Relaxed surfaces of Hf6CoAl2 (P-62m)

Miller indices refer to the conventional cell with roughly a = 7.8 Å, c = 3.3 Å. A slab's termination, or an adsorbate's site, needn't be the most stable one. Unless it was free, the lattice is the bulk crystal's, which may come from another functional.

A (0001) slab (6 Al, 3 Co and 18 Hf atoms), relaxed in RPBE with the first 13 atoms held:
27
Lattice="7.9217 0 0 -3.9608 6.8604 0 0 0 23.3116" pbc="T T F"
Co 0 0 6.423
Hf 4.949 0 6.423
Hf 1.486 2.574 6.423
Hf -2.475 4.286 6.423
Al 3.961 2.287 7.85
Al 0 4.574 7.85
Hf 2.026 0 7.972
Hf -1.013 1.755 7.972
Hf 2.948 5.106 7.972
Co 0 0 9.575
Hf 4.772 0 9.575
Hf 1.575 2.728 9.575
Hf -2.386 4.132 9.575
Al 3.961 2.287 11.237
Al 0 4.574 11.237
Hf 1.951 0 11.273
Hf -0.975 1.689 11.273
Hf 2.986 5.171 11.273
Hf 4.774 0 12.963
Hf 1.574 2.726 12.963
Hf -2.387 4.134 12.963
Co 0 0 13.132
Hf 2.035 0 14.509
Hf -1.018 1.763 14.509
Al 3.961 2.287 14.478
Al 0 4.574 14.478
Hf 2.943 5.098 14.509

A (0001) slab with CO added as an adsorbate (6 Al, 1 C, 3 Co, 18 Hf and 1 O atoms), relaxed in RPBE with the first 14 atoms held:
29
Lattice="7.9217 0 0 -3.9608 6.8604 0 0 0 23.3116" pbc="T T F"
Hf 2.018 0 6.332
Hf -1.009 1.748 6.332
Hf 2.952 5.112 6.332
Al 3.961 2.287 6.35
Al 0 4.574 6.35
Co 0 0 7.737
Hf 4.775 0 7.868
Hf 1.573 2.725 7.868
Hf -2.388 4.135 7.868
Hf 1.987 0 9.575
Hf -0.994 1.721 9.575
Al 3.961 2.287 9.575
Al 0 4.574 9.575
Hf 2.967 5.139 9.575
Co 0.051 0.073 11.195
Hf 1.567 2.753 11.284
Hf 5.54 4.119 11.266
Hf 0.767 6.826 11.31
Hf 2.968 5.158 12.663
Hf -0.953 1.69 12.938
Al 3.992 2.207 12.924
Hf 1.905 0.041 12.989
Al -0.134 4.569 13.03
Hf 1.127 6.643 14.542
Hf 1.835 3.043 14.574
Hf 4.981 4.229 14.649
Co 3.835 6.836 14.658
C 2.839 5.142 14.988
O 3.261 4.046 15.91

A (0001) slab with CO added as an adsorbate (6 Al, 1 C, 3 Co, 18 Hf and 1 O atoms), relaxed in RPBE with the first 14 atoms held:
29
Lattice="7.9217 0 0 -3.9608 6.8604 0 0 0 23.3116" pbc="T T F"
Hf 2.018 0 6.332
Hf -1.009 1.748 6.332
Hf 2.952 5.112 6.332
Al 3.961 2.287 6.35
Al 0 4.574 6.35
Co 0 0 7.737
Hf 4.775 0 7.868
Hf 1.573 2.725 7.868
Hf -2.388 4.135 7.868
Hf 1.987 0 9.575
Hf -0.994 1.721 9.575
Al 3.961 2.287 9.575
Al 0 4.574 9.575
Hf 2.967 5.139 9.575
Co 7.875 0.007 11.223
Hf 1.535 2.766 11.266
Hf -2.328 4.115 11.277
Hf 0.81 6.817 11.283
Al 3.968 2.312 12.74
Hf -1.962 6.804 12.772
Hf -0.968 1.678 12.917
Hf 2.96 5.188 12.865
Al 0.051 4.536 13.142
Hf 4.593 0.265 14.535
Hf 5.368 4.253 14.489
Co -3.807 6.849 14.481
Hf 1.875 2.268 14.602
C 4.223 2.518 14.988
O 3.537 1.642 15.873
